Relaxed structures from a DFT study of C on Si's site at the perfect screw dislocation in Si (Fd-3m)

They can include metastable forms and reference structures, such as a clean host or a free molecule. Learned potentials proposed many of the starting structures, and made any amorphous part.

The defect in the dipole's cell (CSi575), relaxed in r2SCAN:
576
Lattice="20.3435 -18.8596 1.9249 19.8426 18.8596 -1.9245 0 0 15.3992" pbc="T T T"
Si 28.892 9.808 -0.959
Si 13.281 8.97 -0.687
Si 26.66 9.06 -0.732
Si 13.277 6.614 -0.624
Si 15.501 9.776 -0.55
Si 24.41 13.006 -0.575
Si 17.762 5.879 -0.459
Si 24.44 5.923 -0.531
Si 19.971 9.041 -0.492
Si 22.194 9.845 -0.535
Si 15.498 12.134 -0.517
Si 22.186 12.203 -0.484
Si 19.981 6.684 -0.449
Si 17.717 12.935 -0.443
Si 17.791 3.525 -0.319
Si 17.688 15.29 -0.312
Si 19.902 16.105 -0.293
Si 15.736 0.366 -0.026
Si 39.061 0.387 0.004
Si 19.849 18.457 -0.049
Si 13.571 -0.453 0.05
Si 5.593 0.44 0.079
Si 28.779 0.539 0.249
Si 24.722 -3.481 0.44
Si 13.507 -2.812 0.361
Si 5.485 2.786 0.358
Si 34.528 3.469 0.38
Si 32.312 2.645 0.495
Si 11.32 -3.704 0.643
Si 26.978 -2.675 0.635
Si 7.717 3.51 0.609
Si 11.308 -6.024 0.718
Si 7.71 5.885 0.706
Si 30.016 6.661 0.842
Si 29.146 -9.028 0.928
Si 29.154 -6.663 0.859
Si 30.022 9.021 0.918
Si 9.055 -6.691 1.042
Si 9.925 9.015 0.977
Si 9.925 6.652 1.053
Si 31.335 -5.831 1.241
Si 27.771 5.976 1.179
Si 12.159 9.759 1.195
Si 25.547 9.844 1.238
Si 27.767 3.648 1.258
Si 14.406 5.851 1.349
Si 25.545 12.21 1.3
Si 6.76 -2.666 1.377
Si 12.204 2.679 1.352
Si 16.63 6.649 1.441
Si 23.324 6.706 1.404
Si 16.623 9.005 1.391
Si 23.318 9.063 1.373
Si 18.844 9.808 1.433
Si 14.373 12.917 1.393
Si 4.54 -3.489 1.499
Si 25.57 2.787 1.53
Si 14.424 3.491 1.495
Si 21.104 5.904 1.483
Si 18.834 12.164 1.476
Si 21.053 12.968 1.465
Si 31.213 -3.429 1.585
Si 33.508 -2.796 1.587
Si 10.286 -0.55 1.603
Si 18.916 2.738 1.64
Si 21.128 3.548 1.616
Si 21.02 15.322 1.604
Si 33.49 -0.453 1.789
Si 25.508 0.428 1.836
Si 23.343 -0.383 1.921
Si 2.196 0.417 1.904
Si 12.405 0.354 1.884
Si 18.992 0.387 1.906
Si 35.709 0.362 1.899
Si 16.784 -0.429 1.957
Si 6.674 -0.34 2.027
Si 19.156 -16.119 2.177
Si 21.369 -15.299 2.2
Si 21.295 -3.537 2.216
Si 16.838 -2.783 2.19
Si 21.354 -12.941 2.332
Si 19.095 -6.698 2.341
Si 14.624 -3.589 2.292
Si 23.511 -2.723 2.267
Si 35.652 2.7 2.259
Si 4.36 3.577 2.284
Si 16.883 -12.22 2.37
Si 23.575 -12.13 2.41
Si 16.878 -9.861 2.422
Si 23.587 -9.765 2.444
Si 19.1 -9.054 2.382
Si 14.634 -5.945 2.421
Si 21.314 -5.891 2.354
Si 14.66 -13.027 2.458
Si 25.84 -6.571 2.527
Si 10.155 -2.775 2.511
Si 31.158 3.466 2.537
Si 12.415 -9.096 2.621
Si 25.814 -8.944 2.583
Si 12.418 -6.746 2.63
Si 28.103 -5.803 2.736
Si 8.812 2.869 2.656
Si 31.152 5.834 2.69
Si 28.391 -3.415 2.752
Si 28.837 0.46 2.752
Si 8.709 0.562 2.931
Si 28.893 9.825 2.897
Si 7.934 -5.87 3.034
Si 11.058 5.851 3.047
Si 32.504 -6.753 3.106
Si 28.941 2.783 3.081
Si 26.664 9.067 3.143
Si 7.945 -3.5 3.153
Si 11.061 3.484 3.185
Si 13.28 6.641 3.235
Si 26.664 6.708 3.154
Si 13.273 9.005 3.17
C 30.29 -2.804 3.254
Si 24.439 5.929 3.327
Si 15.501 9.786 3.299
Si 22.191 9.838 3.313
Si 15.491 12.142 3.329
Si 24.408 12.996 3.264
Si 17.755 5.872 3.389
Si 19.976 6.678 3.397
Si 19.968 9.035 3.356
Si 22.184 12.195 3.363
Si 17.711 12.942 3.408
Si 34.707 -3.586 3.454
Si 3.389 -2.719 3.482
Si 15.563 2.703 3.477
Si 17.78 3.515 3.527
Si 24.457 3.574 3.452
Si 17.684 15.298 3.543
Si 36.919 -2.785 3.555
Si 22.246 2.768 3.563
Si 19.897 16.107 3.565
Si 26.784 -0.346 3.708
Si 3.24 -0.378 3.82
Si 36.876 -0.432 3.775
Si 32.447 0.265 3.813
Si 15.608 0.359 3.832
Si 22.296 0.418 3.832
Si 39.082 0.384 3.83
Si 19.828 18.458 3.827
Si 30.391 -0.88 3.918
Si 13.382 -0.458 3.932
Si 20.106 -0.401 3.861
Si 5.405 0.437 3.899
Si 22.494 -16.092 4.098
Si 18.028 -15.345 4.136
Si 17.961 -3.568 4.13
Si 20.175 -2.753 4.109
Si 24.701 -3.492 4.228
Si 13.493 -2.803 4.21
Si 5.471 2.797 4.21
Si 34.488 3.443 4.245
Si 18.007 -12.989 4.274
Si 24.688 -12.928 4.336
Si 20.228 -12.178 4.267
Si 20.226 -9.82 4.308
Si 15.759 -6.729 4.333
Si 22.449 -6.654 4.301
Si 17.977 -5.923 4.259
Si 13.537 -12.252 4.43
Si 15.758 -9.087 4.363
Si 22.45 -9.013 4.353
Si 24.676 -5.848 4.403
Si 26.938 -2.661 4.376
Si 32.254 2.613 4.372
Si 26.91 -12.145 4.508
Si 13.54 -9.896 4.499
Si 26.914 -9.789 4.523
Si 11.26 -3.528 4.458
Si 7.657 3.688 4.495
Si 11.267 -5.903 4.554
Si 7.67 6.009 4.571
Si 29.154 -6.696 4.707
Si 30.019 6.645 4.679
Si 29.143 -9.05 4.776
Si 9.928 9.03 4.829
Si 30.02 9.009 4.76
Si 9.051 -6.671 4.9
Si 31.256 -3.602 4.854
Si 9.923 6.671 4.9
Si 31.374 -5.945 4.963
Si 27.809 5.863 5.022
Si 12.143 9.823 5.049
Si 27.824 3.481 5.112
Si 25.532 9.868 5.086
Si 6.77 -2.697 5.199
Si 12.214 2.651 5.23
Si 14.406 5.839 5.197
Si 16.622 9.005 5.239
Si 23.311 9.066 5.224
Si 25.53 12.223 5.154
Si 14.37 12.926 5.246
Si 4.547 -3.505 5.338
Si 33.509 -2.814 5.326
Si 14.432 3.475 5.35
Si 21.096 5.908 5.333
Si 16.629 6.645 5.291
Si 23.315 6.708 5.255
Si 18.846 9.808 5.281
Si 18.837 12.165 5.322
Si 21.058 12.972 5.312
Si 25.586 2.782 5.376
Si 8.69 0.533 5.453
Si 18.907 2.739 5.486
Si 21.119 3.553 5.463
Si 21.032 15.328 5.451
Si 33.655 -0.467 5.654
Si 6.571 -0.372 5.732
Si 18.972 0.387 5.732
Si 25.699 0.44 5.655
Si 16.781 -0.431 5.761
Si 23.474 -0.374 5.757
Si 2.193 0.414 5.804
Si 35.819 0.355 5.752
Si 12.302 0.324 5.878
Si 19.164 -16.126 6.021
Si 21.375 -15.314 6.046
Si 16.831 -2.783 6.029
Si 14.62 -3.594 6.136
Si 21.322 -3.529 6.058
Si 23.552 -2.717 6.104
Si 35.668 2.692 6.097
Si 4.356 3.574 6.141
Si 21.353 -12.958 6.18
Si 16.871 -12.229 6.223
Si 19.098 -9.055 6.233
Si 19.098 -6.696 6.193
Si 21.322 -5.886 6.203
Si 14.645 -13.047 6.318
Si 23.572 -12.154 6.259
Si 16.874 -9.866 6.274
Si 23.566 -9.798 6.293
Si 14.634 -5.95 6.261
Si 12.408 -9.094 6.441
Si 25.793 -9.017 6.427
Si 12.41 -6.735 6.431
Si 25.79 -6.657 6.369
Si 27.999 -3.504 6.443
Si 8.821 2.757 6.362
Si 31.112 3.467 6.417
Si 10.164 -2.883 6.505
Si 31.133 5.839 6.544
Si 28.011 -5.872 6.556
Si 30.334 -0.624 6.557
Si 28.892 9.81 6.74
Si 10.267 -0.577 6.781
Si 7.917 -5.865 6.893
Si 30.253 -2.91 6.872
Si 11.041 5.851 6.889
Si 26.658 6.711 6.95
Si 32.479 -6.664 6.975
Si 7.914 -3.498 7.033
Si 11.03 3.482 7.007
Si 13.269 8.999 7
Si 26.659 9.063 6.961
Si 28.911 2.742 7.07
Si 13.271 6.635 7.069
Si 15.496 9.783 7.146
Si 24.408 13.007 7.126
Si 17.76 5.881 7.241
Si 24.44 5.924 7.166
Si 19.969 9.043 7.209
Si 22.192 9.845 7.165
Si 15.491 12.14 7.177
Si 22.183 12.204 7.217
Si 34.65 -3.585 7.269
Si 3.409 -2.722 7.325
Si 15.58 2.713 7.337
Si 24.454 3.569 7.295
Si 19.98 6.686 7.251
Si 17.711 12.938 7.254
Si 36.878 -2.784 7.396
Si 22.242 2.765 7.401
Si 17.791 3.526 7.382
Si 17.671 15.292 7.377
Si 19.89 16.104 7.404
Si 32.363 0.297 7.509
Si 22.296 0.411 7.633
Si 19.843 18.456 7.65
Si 3.369 -0.377 7.678
Si 20.088 -0.403 7.685
Si 26.666 -0.373 7.708
Si 36.859 -0.436 7.67
Si 15.736 0.369 7.674
Si 39.052 0.383 7.703
Si 13.572 -0.451 7.75
Si 5.594 0.441 7.78
Si 20.175 -2.753 7.947
Si 28.798 0.508 7.943
Si 22.487 -16.092 7.96
Si 18.035 -15.343 7.977
Si 17.958 -3.564 7.971
Si 18.01 -12.99 8.12
Si 20.228 -12.181 8.111
Si 17.971 -5.921 8.107
Si 24.654 -3.504 8.109
Si 13.509 -2.811 8.061
Si 5.485 2.786 8.058
Si 34.515 3.458 8.077
Si 24.688 -12.93 8.196
Si 20.223 -9.825 8.157
Si 15.752 -9.086 8.213
Si 22.444 -9.019 8.201
Si 15.75 -6.727 8.182
Si 22.442 -6.662 8.154
Si 32.296 2.625 8.187
Si 13.521 -12.24 8.281
Si 13.524 -9.873 8.344
Si 24.665 -5.863 8.252
Si 11.322 -3.702 8.344
Si 26.868 -2.691 8.273
Si 7.717 3.511 8.309
Si 26.903 -12.129 8.408
Si 26.907 -9.779 8.403
Si 11.309 -6.023 8.417
Si 7.709 5.886 8.407
Si 30.015 6.663 8.538
Si 29.141 -9.034 8.626
Si 29.14 -6.672 8.551
Si 30.024 9.023 8.615
Si 9.056 -6.69 8.741
Si 9.922 9.022 8.679
Si 9.924 6.657 8.754
Si 31.353 -5.901 8.888
Si 27.75 3.675 8.937
Si 27.765 5.995 8.865
Si 12.155 9.773 8.898
Si 25.547 9.843 8.935
Si 31.344 -3.537 8.965
Si 14.4 5.866 9.046
Si 25.544 12.209 8.998
Si 6.758 -2.666 9.08
Si 12.204 2.682 9.052
Si 16.627 6.654 9.14
Si 23.325 6.706 9.103
Si 16.616 9.011 9.09
Si 23.317 9.063 9.072
Si 18.839 9.812 9.133
Si 14.373 12.917 9.095
Si 4.537 -3.489 9.203
Si 33.568 -2.806 9.222
Si 25.565 2.793 9.229
Si 14.421 3.502 9.193
Si 21.104 5.904 9.181
Si 18.826 12.168 9.176
Si 21.047 12.969 9.165
Si 10.286 -0.549 9.303
Si 18.918 2.737 9.339
Si 21.13 3.546 9.315
Si 21.004 15.323 9.306
Si 33.45 -0.46 9.475
Si 25.503 0.436 9.541
Si 23.339 -0.382 9.62
Si 2.192 0.415 9.604
Si 12.406 0.356 9.584
Si 18.993 0.385 9.605
Si 35.681 0.355 9.594
Si 16.786 -0.43 9.655
Si 6.674 -0.339 9.727
Si 19.151 -16.125 9.874
Si 21.364 -15.308 9.899
Si 21.286 -3.539 9.916
Si 16.847 -2.784 9.887
Si 21.345 -12.952 10.031
Si 19.092 -6.701 10.041
Si 14.63 -3.589 9.99
Si 23.495 -2.723 9.966
Si 35.649 2.699 9.954
Si 4.359 3.575 9.984
Si 16.877 -12.226 10.069
Si 23.564 -12.148 10.109
Si 16.875 -9.866 10.121
Si 23.565 -9.79 10.144
Si 19.097 -9.058 10.082
Si 14.637 -5.945 10.119
Si 21.311 -5.893 10.054
Si 14.653 -13.036 10.156
Si 25.792 -6.627 10.225
Si 10.155 -2.774 10.211
Si 31.153 3.471 10.237
Si 12.416 -9.094 10.318
Si 25.785 -8.983 10.284
Si 12.421 -6.745 10.328
Si 28.042 -3.497 10.312
Si 28.029 -5.864 10.418
Si 8.812 2.87 10.357
Si 31.153 5.838 10.385
Si 28.814 0.544 10.49
Si 8.709 0.562 10.631
Si 28.894 9.824 10.596
Si 7.934 -5.87 10.733
Si 11.057 5.855 10.748
Si 32.501 -6.736 10.82
Si 28.909 2.851 10.77
Si 26.664 9.069 10.841
Si 7.946 -3.5 10.853
Si 30.249 -2.784 10.947
Si 11.06 3.487 10.885
Si 13.277 6.652 10.938
Si 26.663 6.712 10.851
Si 13.266 9.02 10.882
Si 24.439 5.931 11.027
Si 15.497 9.789 11.003
Si 22.19 9.837 11.011
Si 15.484 12.146 11.036
Si 24.407 12.993 10.964
Si 34.692 -3.589 11.149
Si 17.755 5.873 11.087
Si 19.976 6.678 11.096
Si 19.967 9.035 11.054
Si 22.182 12.195 11.062
Si 17.704 12.945 11.112
Si 3.378 -2.721 11.184
Si 15.563 2.704 11.173
Si 17.781 3.515 11.225
Si 24.456 3.577 11.154
Si 36.905 -2.785 11.252
Si 22.246 2.768 11.263
Si 17.656 15.3 11.255
Si 19.878 16.107 11.271
Si 26.777 -0.344 11.408
Si 3.237 -0.379 11.519
Si 36.862 -0.431 11.471
Si 15.608 0.36 11.529
Si 22.295 0.417 11.532
Si 32.495 0.352 11.537
Si 39.072 0.384 11.527
Si 19.824 18.459 11.524
Si 13.384 -0.459 11.631
Si 20.106 -0.401 11.561
Si 5.403 0.436 11.599
Si 22.491 -16.094 11.798
Si 18.025 -15.348 11.832
Si 17.965 -3.567 11.833
Si 20.18 -2.752 11.817
Si 30.383 -0.559 11.835
Si 13.496 -2.804 11.907
Si 5.47 2.796 11.91
Si 34.517 3.485 11.942
Si 18.005 -12.99 11.973
Si 24.686 -12.93 12.037
Si 20.225 -12.18 11.966
Si 20.222 -9.822 12.009
Si 15.761 -6.727 12.033
Si 22.444 -6.655 12.006
Si 17.98 -5.922 11.961
Si 24.646 -3.483 11.957
Si 13.539 -12.247 12.128
Si 15.76 -9.084 12.063
Si 22.445 -9.015 12.054
Si 24.667 -5.846 12.107
Si 26.863 -2.662 12.089
Si 32.297 2.676 12.074
Si 26.909 -12.147 12.21
Si 13.541 -9.892 12.197
Si 26.911 -9.791 12.226
Si 11.262 -3.528 12.156
Si 7.656 3.688 12.196
Si 11.268 -5.903 12.252
Si 7.669 6.008 12.273
Si 29.147 -6.679 12.412
Si 30.021 6.646 12.379
Si 29.139 -9.038 12.476
Si 9.929 9.033 12.531
Si 30.021 9.01 12.459
Si 9.052 -6.671 12.599
Si 9.922 6.673 12.6
Si 31.395 -6.008 12.738
Si 27.806 5.879 12.726
Si 27.814 3.505 12.817
Si 12.146 9.81 12.789
Si 25.534 9.864 12.789
Si 31.394 -3.692 12.869
Si 6.768 -2.699 12.897
Si 12.214 2.649 12.929
Si 14.407 5.837 12.895
Si 16.623 9.004 12.939
Si 23.312 9.065 12.923
Si 25.531 12.219 12.854
Si 4.544 -3.507 13.036
Si 14.433 3.473 13.047
Si 21.096 5.908 13.032
Si 16.63 6.644 12.99
Si 23.316 6.708 12.956
Si 18.846 9.807 12.98
Si 18.837 12.165 13.021
Si 14.368 12.922 12.962
Si 21.058 12.971 13.011
Si 33.58 -2.809 13.086
Si 25.583 2.784 13.078
Si 21.03 15.328 13.149
Si 8.689 0.531 13.152
Si 18.908 2.739 13.185
Si 21.12 3.553 13.164
Si 6.57 -0.374 13.431
Si 33.662 -0.449 13.374
Si 18.971 0.386 13.432
Si 25.695 0.439 13.354
Si 16.781 -0.431 13.459
Si 23.472 -0.373 13.46
Si 2.191 0.414 13.503
Si 35.827 0.363 13.459
Si 12.302 0.323 13.577
Si 19.162 -16.125 13.719
Si 21.374 -15.313 13.745
Si 16.831 -2.782 13.729
Si 14.62 -3.594 13.836
Si 21.319 -3.523 13.78
Si 23.545 -2.709 13.844
Si 35.676 2.703 13.797
Si 4.355 3.576 13.841
Si 21.354 -12.956 13.88
Si 16.884 -12.211 13.922
Si 19.105 -9.047 13.935
Si 19.103 -6.689 13.896
Si 21.326 -5.88 13.91
Si 14.662 -13.017 14.018
Si 23.573 -12.151 13.959
Si 16.882 -9.853 13.975
Si 23.569 -9.793 13.993
Si 14.634 -5.949 13.96
Si 12.409 -9.092 14.141
Si 25.796 -9.007 14.128
Si 12.411 -6.734 14.13
Si 25.796 -6.644 14.071
Si 28.022 -3.485 14.146
Si 8.821 2.754 14.062
Si 31.127 3.48 14.12
Si 10.164 -2.885 14.203
Si 31.138 5.848 14.246
Si 28.019 -5.854 14.267
Si 30.361 -0.586 14.354
Si 10.267 -0.579 14.48
Si 7.918 -5.866 14.592
Si 11.041 5.847 14.588
Si 32.48 -6.68 14.745
Si 7.914 -3.5 14.731
Si 11.029 3.478 14.706
Si 26.661 6.706 14.663
Si 30.248 -2.873 14.758
Si 28.919 2.761 14.763
Si 34.639 -3.59 15.037
Si 3.408 -2.722 15.023
Si 15.58 2.709 15.035
Si 24.455 3.568 14.998
Si 36.868 -2.783 15.134
Si 22.241 2.766 15.104
Si 32.396 0.323 15.246
Si 22.295 0.413 15.336
Si 3.368 -0.377 15.376
Si 20.087 -0.401 15.387
Si 26.673 -0.382 15.4
Si 36.871 -0.431 15.374
Si 22.486 -16.091 15.66
Si 18.042 -15.336 15.678
Si 17.952 -3.562 15.676
Si 20.166 -2.751 15.657
Si 18.017 -12.982 15.821
Si 20.235 -12.173 15.812
Si 17.971 -5.918 15.808
Si 24.69 -12.926 15.896
Si 20.232 -9.816 15.858
Si 15.754 -9.081 15.914
Si 22.455 -9.007 15.903
Si 15.75 -6.724 15.884
Si 22.458 -6.648 15.858
Si 13.527 -12.231 15.982
Si 13.526 -9.867 16.046
Si 24.686 -5.84 15.958
Si 26.905 -12.124 16.109
Si 26.912 -9.771 16.102
